Relaxed structures: Fm-3m TaC(100) on I4/mcm Hf2Si(001)

9 cells of TaC(100) on 2 of Hf2Si(001), with [01-1] along [110]; the film is strained by −2.2% and −2.2% in the plane and +0.7% along its normal. The learned potential PET-MAD placed the film on the substrate, for up to three pairs of terminations. DFT then relaxed up to 6 Å on each side of the interface, with the rest of the substrate held and the rest of the film rigid, and the same atoms of each slab alone.

The interface (54 C, 40 Hf, 20 Si and 54 Ta atoms), relaxed in r2SCAN+rVV10:
168
Lattice="6.5379 6.5379 0 -6.5379 6.5379 0 0 0 38.4" pbc="T T F"
Si -0.002 0.005 6.658
Si -3.267 3.27 6.657
Si -0.002 6.543 6.658
Si -3.266 9.808 6.657
Hf -1.093 2.179 7.803
Hf 1.094 4.365 7.793
Hf -2.176 5.445 7.795
Hf 4.362 5.445 7.795
Hf -4.364 7.632 7.796
Hf 2.174 7.632 7.796
Hf -1.093 8.716 7.803
Hf 1.094 10.903 7.793
Si 0 0 9.107
Si -3.271 3.271 9.107
Si 3.267 3.271 9.107
Si 0 6.537 9.107
Hf 1.018 2.25 10.381
Hf -1.019 4.287 10.38
Hf -4.289 5.52 10.383
Hf 2.249 5.52 10.383
Hf -2.252 7.557 10.379
Hf 4.286 7.557 10.379
Hf 1.018 8.788 10.381
Hf -1.019 10.824 10.38
Si 0 0 11.692
Si -3.269 3.269 11.692
Si 3.269 3.269 11.692
Si 0 6.538 11.692
Hf -1.023 2.246 12.982
Hf 1.023 4.292 12.982
Hf -2.246 5.515 12.982
Hf 4.292 5.515 12.982
Hf -4.292 7.561 12.982
Hf 2.246 7.561 12.982
Hf -1.023 8.784 12.982
Hf 1.023 10.829 12.982
Si 0 0 14.243
Si -3.269 3.269 14.27
Si 3.269 3.269 14.27
Si 0 6.538 14.255
Hf 0.998 2.273 15.529
Hf -4.264 5.54 15.529
Hf 4.264 7.536 15.529
Hf -0.998 10.802 15.529
Hf -1.065 4.325 15.574
Hf 2.213 5.473 15.575
Hf -2.213 7.603 15.574
Hf 1.065 8.751 15.574
Si 0 0 16.768
Si -3.269 3.269 16.864
Si 3.269 3.269 16.864
Si 0 6.538 16.893
Hf 0.682 4.231 18.123
Hf -2.306 5.856 18.123
Hf 2.306 7.22 18.123
Hf -0.682 8.844 18.124
Hf -1.326 1.929 18.186
Hf 4.608 5.211 18.186
Hf -4.609 7.864 18.186
Hf 1.326 11.146 18.186
C 0 0 19.229
C -2.145 2.182 20.379
C 0.05 4.335 20.404
C 4.354 4.394 20.379
C -2.204 6.487 20.404
C 2.202 6.589 20.404
C -4.356 8.682 20.379
C -0.052 8.741 20.405
C 2.143 10.893 20.38
Ta 0.054 2.181 20.637
Ta -2.174 4.301 20.609
Ta 2.236 4.365 20.609
Ta -4.358 6.483 20.637
Ta -0.001 6.538 20.567
Ta 4.356 6.593 20.637
Ta -2.237 8.71 20.609
Ta 2.171 8.774 20.609
Ta -0.056 10.895 20.637
C -2.187 4.345 22.725
Ta 0.009 4.376 22.743
C 2.192 4.352 22.725
Ta -2.162 6.527 22.742
C -0.001 6.538 22.712
Ta 2.161 6.548 22.743
C -2.193 8.724 22.725
Ta -0.011 8.699 22.742
C 2.185 8.731 22.725
Ta -0.001 0 22.843
Ta -2.142 2.152 22.75
C 0.007 2.197 22.771
Ta 4.385 4.397 22.75
C -4.341 6.53 22.771
C 4.34 6.546 22.771
Ta -4.387 8.679 22.75
C -0.009 10.878 22.771
Ta 2.141 10.924 22.75
C -0.001 0 25.003
C -2.188 2.188 24.996
Ta 0.005 2.176 24.965
C 2.188 2.187 24.996
Ta -2.168 4.365 24.959
C 0.003 4.351 24.99
Ta 2.172 4.371 24.959
C 4.348 4.351 24.997
Ta -4.362 6.532 24.965
C -2.188 6.534 24.99
Ta -0.001 6.538 24.953
C 2.186 6.542 24.99
Ta 4.36 6.544 24.965
Ta -2.174 8.704 24.959
C -0.005 8.724 24.99
Ta 2.166 8.711 24.959
Ta -0.007 10.899 24.965
C 2.186 10.887 24.997
Ta -0.001 0 27.214
Ta -2.18 2.179 27.214
C -0.001 2.179 27.214
Ta 2.179 2.179 27.214
Ta -4.359 4.358 27.214
C -2.18 4.358 27.214
Ta -0.001 4.358 27.214
C 2.179 4.358 27.214
Ta 4.358 4.358 27.214
C -4.359 6.538 27.214
Ta -2.18 6.538 27.214
C -0.001 6.538 27.214
Ta 2.179 6.538 27.214
C 4.358 6.538 27.214
C -2.18 8.717 27.214
Ta -0.001 8.717 27.214
C 2.179 8.717 27.214
C -0.001 10.896 27.214
Ta -0.002 2.18 29.397
Ta -2.182 4.359 29.397
Ta 2.177 4.359 29.397
Ta -4.361 6.539 29.397
Ta -0.002 6.539 29.397
Ta 4.356 6.539 29.397
Ta -2.182 8.718 29.397
Ta 2.177 8.718 29.397
Ta -0.002 10.897 29.397
C 2.175 2.18 29.476
C -0.004 4.359 29.476
C 4.354 4.359 29.476
C -2.183 6.538 29.476
C 2.175 6.538 29.476
C 6.534 6.538 29.476
C -0.004 8.718 29.476
C 4.354 8.718 29.476
C 2.175 10.897 29.476
Ta 0.002 0.004 31.548
Ta -2.177 2.183 31.548
Ta 2.181 2.183 31.548
Ta -4.357 4.362 31.548
Ta 0.002 4.362 31.548
Ta 4.361 4.362 31.548
Ta -2.177 6.542 31.548
Ta 2.181 6.542 31.548
Ta 0.002 8.721 31.548
C 0.002 2.182 31.791
C -2.177 4.361 31.791
C 2.181 4.361 31.791
C -4.357 6.541 31.791
C 0.002 6.541 31.791
C 4.361 6.541 31.791
C -2.177 8.72 31.791
C 2.181 8.72 31.791
C 0.002 10.899 31.791

The strained slab of Fm-3m TaC(100) alone (54 C and 54 Ta atoms), relaxed in r2SCAN+rVV10:
108
Lattice="6.5379 6.5379 0 -6.5379 6.5379 0 0 0 25.6" pbc="T T F"
C 2.178 2.177 7.113
C -0.002 4.356 7.114
C 4.357 4.356 7.114
C -2.181 6.535 7.114
C 2.178 6.535 7.114
C 6.537 6.535 7.114
C -0.001 8.714 7.113
C 4.357 8.714 7.113
C 2.178 10.894 7.114
Ta -0.001 2.177 7.342
Ta -2.181 4.356 7.342
Ta 2.178 4.356 7.342
Ta -4.36 6.535 7.342
Ta -0.001 6.535 7.342
Ta 4.357 6.535 7.342
Ta -2.181 8.714 7.342
Ta 2.178 8.715 7.342
Ta -0.001 10.894 7.342
C 0 2.176 9.408
C -2.179 4.356 9.408
C 2.179 4.356 9.408
C -4.358 6.536 9.407
C 0.001 6.535 9.408
C 4.36 6.535 9.408
C -2.179 8.714 9.407
C 2.179 8.715 9.408
C 0 10.894 9.408
Ta 0 4.356 9.532
Ta -2.179 6.535 9.532
Ta 2.18 6.536 9.532
Ta -4.359 8.715 9.532
Ta 0 8.714 9.532
Ta 4.358 8.714 9.532
Ta -2.179 10.894 9.532
Ta 2.179 10.894 9.532
Ta 0.001 13.073 9.532
Ta -0.001 2.176 11.641
Ta -2.182 4.353 11.641
Ta 2.177 4.355 11.641
Ta -4.36 6.534 11.64
Ta -0.002 6.534 11.641
Ta 4.357 6.533 11.641
Ta -2.181 8.712 11.64
Ta 2.177 8.713 11.641
Ta -0.003 10.893 11.641
C -0.002 4.355 11.732
C -2.181 6.533 11.732
C 2.178 6.534 11.732
C -4.36 8.713 11.732
C -0.002 8.714 11.732
C 4.357 8.712 11.732
C -2.181 10.891 11.732
C 2.177 10.893 11.732
C -0.001 13.072 11.732
C -0.002 2.176 13.922
C -2.181 4.355 13.922
Ta -0.002 4.355 13.922
C 2.178 4.355 13.922
C -4.36 6.535 13.922
Ta -2.181 6.535 13.922
C -0.002 6.535 13.922
Ta 2.178 6.535 13.922
C 4.357 6.535 13.922
Ta -4.36 8.714 13.922
C -2.181 8.714 13.922
Ta -0.002 8.714 13.922
C 2.178 8.714 13.922
Ta 4.357 8.714 13.922
Ta -2.181 10.893 13.922
C -0.002 10.893 13.922
Ta 2.178 10.893 13.922
Ta -0.002 13.073 13.922
Ta -0.003 2.177 16.106
Ta -2.183 4.356 16.106
Ta 2.176 4.356 16.106
Ta -4.362 6.536 16.106
Ta -0.003 6.536 16.106
Ta 4.355 6.536 16.106
Ta -2.183 8.715 16.106
Ta 2.176 8.715 16.106
Ta -0.003 10.894 16.106
C 2.174 2.177 16.185
C -0.005 4.356 16.185
C 4.354 4.356 16.185
C -2.184 6.535 16.185
C 2.174 6.535 16.185
C 6.533 6.536 16.185
C -0.005 8.715 16.185
C 4.354 8.715 16.185
C 2.174 10.894 16.185
Ta 0.001 0.001 18.256
Ta -2.178 2.18 18.256
Ta 2.18 2.18 18.256
Ta -4.358 4.36 18.256
Ta 0.001 4.36 18.256
Ta 4.36 4.36 18.256
Ta -2.178 6.539 18.256
Ta 2.18 6.539 18.256
Ta 0.001 8.718 18.256
C 0.001 2.179 18.5
C -2.178 4.359 18.5
C 2.18 4.359 18.5
C -4.358 6.538 18.5
C 0.001 6.538 18.5
C 4.36 6.538 18.5
C -2.178 8.717 18.5
C 2.18 8.717 18.5
C 0.001 10.896 18.5

The interface (54 C, 40 Hf, 20 Si and 54 Ta atoms), relaxed in r2SCAN+rVV10:
168
Lattice="6.5379 6.5379 0 -6.5379 6.5379 0 0 0 38.4" pbc="T T F"
Si -3.263 3.272 6.518
Si -3.263 9.809 6.518
Hf -1.093 2.21 7.736
Hf 1.098 4.335 7.729
Hf -2.211 5.446 7.734
Hf 4.327 5.446 7.734
Hf -4.334 7.634 7.729
Hf 2.204 7.634 7.729
Hf -1.093 8.748 7.736
Hf 1.098 10.873 7.729
Si 0.001 0 8.927
Si 0.001 6.538 8.927
Si -3.27 3.27 8.989
Si 3.268 3.27 8.989
Hf 1.019 2.244 10.232
Hf -1.017 4.294 10.231
Hf -4.294 5.521 10.234
Hf 2.244 5.521 10.234
Hf -2.245 7.556 10.229
Hf 4.293 7.556 10.229
Hf 1.019 8.781 10.232
Hf -1.017 10.832 10.231
Si 0.001 0 11.528
Si 0.001 6.538 11.528
Si -3.267 3.269 11.561
Si -3.267 9.807 11.561
Hf -1.023 2.246 12.835
Hf 1.023 4.292 12.835
Hf -2.246 5.515 12.835
Hf 4.292 5.515 12.835
Hf -4.292 7.561 12.835
Hf 2.246 7.561 12.835
Hf -1.023 8.784 12.835
Hf 1.023 10.829 12.835
Si -0.014 0.017 14.121
Si -3.276 3.293 14.086
Si 0.023 6.505 14.102
Si -3.273 9.791 14.104
Hf 1.015 8.767 15.324
Hf 1.022 2.261 15.431
Hf -1.036 4.296 15.39
Hf -4.335 5.544 15.406
Hf 2.302 5.485 15.399
Hf -2.237 7.524 15.351
Hf 4.299 7.614 15.389
Hf -1.036 10.83 15.403
Si -3.297 3.331 16.605
Si 0.105 6.427 16.641
Si -3.246 9.75 16.641
Si -0.052 0.094 16.708
Hf 2.322 7.676 17.94
Hf -0.984 8.368 17.916
Hf -2.186 5.568 18.028
Hf 0.704 10.804 17.968
Hf 4.463 5.522 18.073
Hf -4.496 7.561 18.126
Hf -1.123 2.35 18.238
Hf 1.234 4.473 18.214
Si -3.61 3.613 18.907
Si -3.025 9.622 19.013
C 0.883 8.747 19.205
C 3.804 7.126 19.632
C -0.575 11.456 20.012
C -2.78 4.885 20.514
C -4.979 7.121 20.518
C -0.681 2.67 20.604
C 1.508 4.954 20.551
C -0.663 7.107 20.609
Ta 1.482 2.728 20.741
Ta -0.664 4.893 20.743
Ta -4.916 5.022 20.722
Ta 5.912 6.999 20.709
Ta 1.462 7.102 20.707
Ta -2.756 7.159 20.713
Ta -0.565 9.389 20.704
Ta 3.678 4.999 20.81
Ta 3.796 9.053 20.855
C -2.777 9.376 20.853
Ta -0.642 2.713 22.929
C 1.541 2.746 22.923
Ta -2.831 4.916 22.895
C -0.641 4.918 22.886
Ta 1.55 4.929 22.909
C 3.733 4.928 22.949
Ta -4.984 7.107 22.897
C -2.803 7.106 22.906
Ta -0.624 7.136 22.911
C 1.538 7.098 22.889
C 5.911 7.093 22.878
C -0.627 9.292 22.913
C 1.547 11.466 22.881
Ta 3.713 7.088 23.004
Ta -2.792 9.303 22.968
Ta 1.55 9.28 22.962
C 3.733 9.283 22.972
Ta -0.62 11.46 22.964
Ta -0.638 4.911 25.134
Ta 3.706 4.905 25.135
Ta -2.821 7.112 25.147
Ta 1.541 7.113 25.125
Ta 5.915 7.116 25.115
Ta -0.641 9.275 25.134
Ta 3.725 9.286 25.136
Ta 1.574 11.449 25.112
C -0.629 2.743 25.168
Ta 1.559 2.74 25.168
C -2.803 4.931 25.152
C 1.534 4.927 25.164
C -4.991 7.093 25.156
C -0.635 7.092 25.166
C 3.731 7.093 25.18
C -2.81 9.28 25.191
C 1.539 9.282 25.168
C -0.628 11.468 25.164
Ta -0.634 2.743 27.398
C 1.545 2.743 27.398
Ta -2.813 4.922 27.398
C -0.634 4.922 27.398
Ta 1.545 4.922 27.398
C 3.725 4.922 27.398
Ta -4.993 7.102 27.398
C -2.813 7.102 27.398
Ta -0.634 7.102 27.398
C 1.545 7.102 27.398
Ta 3.724 7.102 27.398
C 5.904 7.102 27.398
Ta -2.813 9.281 27.398
C -0.634 9.281 27.398
Ta 1.545 9.281 27.398
C 3.725 9.281 27.398
Ta -0.634 11.46 27.398
C 1.545 11.46 27.398
Ta 1.544 2.744 29.582
Ta -0.636 4.923 29.582
Ta 3.723 4.923 29.582
Ta -2.815 7.103 29.582
Ta 1.544 7.103 29.582
Ta 5.902 7.103 29.582
Ta -0.636 9.282 29.582
Ta 3.723 9.282 29.582
Ta 1.544 11.461 29.582
C -0.637 2.744 29.661
C -2.817 4.923 29.661
C 1.542 4.923 29.661
C -4.996 7.103 29.661
C -0.637 7.103 29.661
C 3.721 7.103 29.661
C -2.817 9.282 29.661
C 1.542 9.282 29.661
C -0.637 11.461 29.661
Ta -0.631 2.747 31.733
Ta -2.811 4.927 31.733
Ta 1.548 4.927 31.733
Ta -4.99 7.106 31.733
Ta -0.631 7.106 31.733
Ta 3.727 7.106 31.733
Ta -2.811 9.285 31.733
Ta 1.548 9.285 31.733
Ta -0.631 11.464 31.733
C 1.548 2.746 31.976
C -0.631 4.926 31.976
C 3.727 4.926 31.976
C -2.811 7.105 31.976
C 1.548 7.105 31.976
C 5.906 7.105 31.976
C -0.631 9.284 31.976
C 3.727 9.284 31.976
C 1.548 11.463 31.976

The interface (54 C, 40 Hf, 20 Si and 54 Ta atoms), relaxed in r2SCAN+rVV10:
168
Lattice="6.5379 6.5379 0 -6.5379 6.5379 0 0 0 38.4" pbc="T T F"
Hf 1.061 2.208 6.943
Hf -1.063 4.332 6.943
Hf -4.329 5.481 6.946
Hf 2.209 5.481 6.946
Hf -2.206 7.6 6.94
Hf 4.332 7.6 6.94
Hf 1.061 8.745 6.943
Hf -1.063 10.87 6.943
Si -0.001 0 8.163
Si -3.268 3.268 8.162
Si -0.001 6.538 8.163
Si -3.268 9.806 8.162
Hf -1.027 2.243 9.421
Hf 1.025 4.297 9.418
Hf -2.242 5.51 9.419
Hf 4.296 5.51 9.419
Hf -4.295 7.565 9.418
Hf 2.243 7.565 9.418
Hf -1.027 8.781 9.421
Hf 1.025 10.835 9.418
Si -3.268 3.268 10.728
Si -6.536 6.538 10.728
Si 0.002 6.538 10.728
Si -3.268 9.806 10.728
Hf 1.023 2.246 12.027
Hf -1.023 4.292 12.027
Hf -4.292 5.515 12.027
Hf 2.246 5.515 12.027
Hf -2.246 7.561 12.027
Hf 4.292 7.561 12.027
Hf 1.023 8.784 12.027
Hf -1.023 10.829 12.027
Si 3.292 3.296 13.305
Si 6.51 6.515 13.305
Si 0.028 6.561 13.305
Si 3.246 9.779 13.305
Hf -2.243 5.511 14.532
Hf -4.295 7.564 14.532
Hf -1.053 2.216 14.617
Hf 1.053 4.322 14.616
Hf -1.007 8.8 14.597
Hf 1.007 10.814 14.596
Hf 4.288 5.519 14.668
Hf 2.25 7.556 14.668
Si 3.309 3.327 15.872
Si 6.48 6.498 15.872
Si 0.059 6.577 15.872
Si 3.229 9.748 15.872
Hf 1.046 2.223 16.916
Hf -1.047 4.315 16.915
Hf -4.284 5.522 16.93
Hf -2.254 7.553 16.93
Hf 2.181 5.449 17.419
Hf 4.357 7.625 17.419
Hf 1.154 8.653 17.672
Hf -1.153 10.96 17.672
Si -3.133 3.69 18.37
Si -0.422 6.401 18.37
Si -6.116 6.673 18.37
Si -3.405 9.384 18.37
C 3.27 6.537 19.131
Ta -1.083 8.723 19.826
Ta 1.083 10.89 19.828
C 1.085 8.721 20.094
C -1.085 10.891 20.095
C -1.113 2.154 20.235
C 1.114 4.382 20.235
Ta 1.028 2.241 20.304
C -3.272 4.32 20.261
Ta -1.026 4.295 20.303
C -5.485 6.534 20.261
Ta -3.268 6.537 20.299
C -1.052 6.54 20.261
C -3.265 8.754 20.261
Ta 3.261 4.438 20.363
Ta 1.171 6.529 20.363
Ta 5.368 6.546 20.363
Ta 3.278 8.636 20.363
C 1.078 2.191 22.44
C -1.077 4.346 22.439
C -3.268 6.537 22.426
C -1.076 8.73 22.395
C 1.077 10.883 22.394
Ta -1.118 2.15 22.534
C 3.281 4.344 22.505
Ta -3.29 4.368 22.504
Ta 1.119 4.386 22.534
Ta -5.437 6.515 22.504
C 1.076 6.549 22.505
C 5.463 6.525 22.505
Ta -1.1 6.559 22.505
Ta -3.246 8.706 22.505
Ta 1.077 8.73 22.454
C 3.258 8.73 22.505
Ta -1.076 10.882 22.454
Ta 3.269 6.537 22.592
Ta 1.119 2.15 24.693
Ta -1.118 4.386 24.694
Ta 3.276 4.37 24.696
Ta -3.269 6.537 24.655
Ta 1.102 6.543 24.696
Ta 5.436 6.531 24.696
Ta -1.111 8.695 24.743
C 1.074 8.732 24.729
Ta 3.263 8.704 24.696
C -1.073 10.88 24.729
Ta 1.112 10.917 24.743
C -1.075 2.193 24.765
C -3.273 4.346 24.754
C 1.076 4.343 24.766
C -5.459 6.532 24.753
C -1.078 6.542 24.754
C 3.269 6.537 24.766
C -3.263 8.728 24.754
Ta -1.089 2.178 26.976
C 1.09 2.178 26.976
Ta -3.268 4.358 26.976
C -1.089 4.358 26.976
Ta 1.09 4.358 26.976
C 3.27 4.358 26.976
Ta -5.448 6.537 26.976
C -3.268 6.537 26.976
Ta -1.089 6.537 26.976
C 1.09 6.537 26.976
Ta 3.27 6.537 26.976
C 5.449 6.537 26.976
Ta -3.268 8.716 26.976
C -1.089 8.716 26.976
Ta 1.09 8.716 26.976
C 3.27 8.716 26.976
Ta -1.089 10.896 26.976
C 1.09 10.896 26.976
C -1.092 2.179 29.239
Ta 1.088 2.179 29.16
C -3.272 4.359 29.239
Ta -1.091 4.359 29.16
C 1.087 4.359 29.239
Ta 3.268 4.359 29.16
C -5.451 6.538 29.239
Ta -3.27 6.538 29.16
C -1.092 6.538 29.239
Ta 1.089 6.538 29.16
C 3.266 6.538 29.239
Ta 5.447 6.538 29.16
C -3.272 8.717 29.239
Ta -1.091 8.717 29.16
C 1.087 8.717 29.239
Ta 3.268 8.717 29.16
C -1.092 10.896 29.239
Ta 1.088 10.897 29.16
Ta -1.086 2.183 31.311
Ta -3.266 4.362 31.311
Ta 1.093 4.362 31.311
Ta -5.445 6.541 31.311
Ta -1.086 6.541 31.311
Ta 3.272 6.541 31.311
Ta -3.266 8.721 31.311
Ta 1.093 8.721 31.311
Ta -1.086 10.9 31.311
C 1.093 2.182 31.554
C -1.086 4.361 31.554
C 3.272 4.361 31.554
C -3.266 6.54 31.554
C 1.093 6.54 31.554
C 5.451 6.54 31.554
C -1.086 8.719 31.554
C 3.272 8.719 31.554
C 1.093 10.899 31.554
